Relaxed structures: Pnma SrRuO3(010) on P-6m2 WC(10-10)

1 cell of SrRuO3(010) on 4 of WC(10-10), with [100] along [0001]; the film is strained by +4.3% and +2.4% in the plane and −3.7% along its normal. The learned potential PET-MAD placed the film on the substrate, for up to three pairs of terminations. DFT then relaxed up to 6 Å on each side of the interface, with the rest of the substrate held and the rest of the film rigid, and the same atoms of each slab alone.

The interface (20 C, 18 O, 6 Ru, 6 Sr and 20 W atoms), relaxed in r2SCAN+rVV10:
70
Lattice="5.6658 0 0 0 5.8098 0 0 0 35.84" pbc="T T F"
W 2.83 0 6.897
W 5.663 0 6.897
W 2.83 2.905 6.897
W 5.663 2.905 6.897
C 1.413 1.452 7.623
C 4.246 1.452 7.623
C 1.413 4.357 7.623
C 4.246 4.357 7.623
W 2.831 1.453 9.328
W 5.664 1.453 9.328
W 2.831 4.357 9.328
W 5.664 4.357 9.328
C 1.411 0 10.184
C 4.244 0 10.184
C 1.411 2.905 10.184
C 4.244 2.905 10.184
W 0 0 11.858
W 2.833 0 11.858
W 0 2.905 11.858
W 2.833 2.905 11.858
C 1.416 1.453 12.697
C 4.249 1.453 12.697
C 1.416 4.357 12.697
C 4.249 4.357 12.697
W 2.833 1.446 14.373
W 5.662 1.446 14.373
W 0 4.363 14.373
W 2.829 4.364 14.373
C 4.247 0.004 15.234
C 1.413 2.912 15.177
C 4.246 2.897 15.178
C 1.414 5.805 15.234
W 2.83 2.904 16.861
W 5.663 2.905 16.861
W 5.66 0.001 16.964
W 2.827 5.808 16.964
C 1.41 1.496 17.445
C 4.244 4.313 17.445
C 4.242 1.498 17.587
C 1.409 4.311 17.585
O 5.662 0.018 19.209
O 2.827 5.784 19.209
Ru 4.204 1.486 19.559
Ru 1.37 4.305 19.557
O 2.77 2.88 19.877
O 5.601 2.917 19.881
O 4.224 1.048 21.542
Sr 1.329 1.459 21.453
Sr 4.16 4.333 21.456
O 1.393 4.745 21.541
O 2.702 2.805 23.183
O 5.535 2.988 23.183
Ru 4.219 1.428 23.428
Ru 1.385 4.366 23.427
O 0.052 0.086 23.719
O 2.885 5.707 23.72
Sr 1.483 1.425 25.369
O 4.169 1.765 25.369
O 1.336 4.028 25.369
Sr 4.316 4.368 25.369
O 0.106 0.161 27.041
O 2.939 5.633 27.041
Ru 4.189 1.444 27.258
Ru 1.357 4.349 27.258
O 2.607 2.728 27.475
O 5.44 3.066 27.475
O 4.21 1.123 29.147
Sr 1.23 1.463 29.147
Sr 4.063 4.33 29.147
O 1.377 4.67 29.147

The strained slab of Pnma SrRuO3(010) alone (18 O, 6 Ru and 6 Sr atoms), relaxed in r2SCAN+rVV10:
30
Lattice="5.6658 0 0 0 5.8098 0 0 0 23.04" pbc="T T F"
O 5.512 0.004 6.657
O 2.679 5.777 6.659
Ru 3.941 1.383 6.908
Ru 1.11 4.396 6.907
O 2.586 2.811 7.08
O 5.418 2.97 7.081
Sr 1.106 1.459 8.648
Sr 3.939 4.321 8.648
O 4.196 1.002 8.761
O 1.36 4.778 8.761
O 2.516 2.771 10.406
O 5.349 3.009 10.407
Ru 4.035 1.447 10.657
Ru 1.202 4.332 10.657
O 5.574 0.082 10.921
O 2.741 5.697 10.92
Sr 1.333 1.418 12.573
O 4.019 1.758 12.573
O 1.186 4.021 12.573
Sr 4.166 4.361 12.573
O 5.622 0.153 14.245
O 2.789 5.626 14.245
Ru 4.04 1.437 14.462
Ru 1.207 4.342 14.462
O 2.458 2.721 14.679
O 5.29 3.058 14.679
O 4.06 1.116 16.351
Sr 1.08 1.456 16.351
Sr 3.913 4.323 16.351
O 1.228 4.663 16.351

The interface (20 C, 18 O, 6 Ru, 6 Sr and 20 W atoms), relaxed in r2SCAN+rVV10:
70
Lattice="5.6658 0 0 0 5.8098 0 0 0 36" pbc="T T F"
W 2.83 0 6.503
W 5.663 0 6.503
W 2.83 2.905 6.503
W 5.663 2.905 6.503
C 1.413 1.452 7.229
C 4.246 1.452 7.229
C 1.413 4.357 7.229
C 4.246 4.357 7.229
W 2.831 1.453 8.933
W 5.664 1.453 8.933
W 2.831 4.357 8.933
W 5.664 4.357 8.933
C 1.411 0 9.79
C 4.244 0 9.79
C 1.411 2.905 9.79
C 4.244 2.905 9.79
W 0 0 11.464
W 2.833 0 11.464
W 0 2.905 11.464
W 2.833 2.905 11.464
C 1.416 1.453 12.302
C 4.249 1.453 12.302
C 1.416 4.357 12.302
C 4.249 4.357 12.302
W 0 1.453 13.982
W 2.833 1.452 13.981
W 0 4.356 13.981
W 2.833 4.358 13.982
C 1.421 0 14.815
C 4.243 0 14.814
C 1.411 2.904 14.814
C 4.253 2.905 14.815
W 0.001 0.001 16.498
W 0 2.909 16.521
W 2.834 2.911 16.499
W 2.833 5.807 16.522
C 4.244 1.448 17.156
C 1.414 1.456 17.157
C 1.41 4.353 17.187
C 4.247 4.36 17.189
O 2.63 0.082 19.838
O 5.464 2.404 19.84
Sr 2.462 2.645 19.864
Sr 5.295 5.626 19.861
O 3.859 4.003 21.481
O 1.027 4.287 21.483
Ru 5.421 2.679 21.674
Ru 2.588 5.609 21.673
O 4.145 1.099 21.95
O 1.313 1.379 21.951
Sr 5.539 5.59 23.65
Sr 2.707 2.697 23.651
O 5.379 3.009 23.658
O 2.546 5.278 23.657
O 4.162 1.07 25.362
O 1.329 1.408 25.362
Ru 5.413 2.692 25.579
Ru 2.58 5.596 25.579
O 3.83 3.975 25.796
O 0.998 4.313 25.796
O 2.6 0.107 27.468
O 5.433 2.371 27.468
Sr 2.453 2.711 27.468
Sr 5.286 5.577 27.468
O 3.83 3.975 29.14
O 0.998 4.313 29.14
Ru 5.413 2.692 29.357
Ru 2.58 5.596 29.357
O 4.162 1.07 29.574
O 1.329 1.408 29.574

The strained slab of Pnma SrRuO3(010) alone (18 O, 6 Ru and 6 Sr atoms), relaxed in r2SCAN+rVV10:
30
Lattice="5.6658 0 0 0 5.8098 0 0 0 23.04" pbc="T T F"
O 2.623 0.067 6.55
O 5.456 2.404 6.55
Sr 2.476 2.572 6.834
Sr 5.309 5.709 6.834
O 3.878 4.027 8.275
O 1.045 4.254 8.275
Ru 5.409 2.697 8.469
Ru 2.576 5.585 8.469
O 4.11 1.119 8.71
O 1.277 1.352 8.709
O 5.372 3.011 10.434
O 2.539 5.27 10.434
Sr 2.696 2.688 10.476
Sr 5.529 5.593 10.476
O 4.156 1.067 12.139
O 1.323 1.405 12.139
Ru 5.407 2.688 12.356
Ru 2.574 5.593 12.356
O 3.825 3.972 12.573
O 0.992 4.309 12.573
O 2.594 0.104 14.245
O 5.427 2.367 14.245
Sr 2.447 2.707 14.245
Sr 5.28 5.574 14.245
O 3.825 3.972 15.917
O 0.992 4.309 15.917
Ru 5.407 2.688 16.134
Ru 2.574 5.593 16.134
O 4.156 1.067 16.351
O 1.323 1.405 16.351
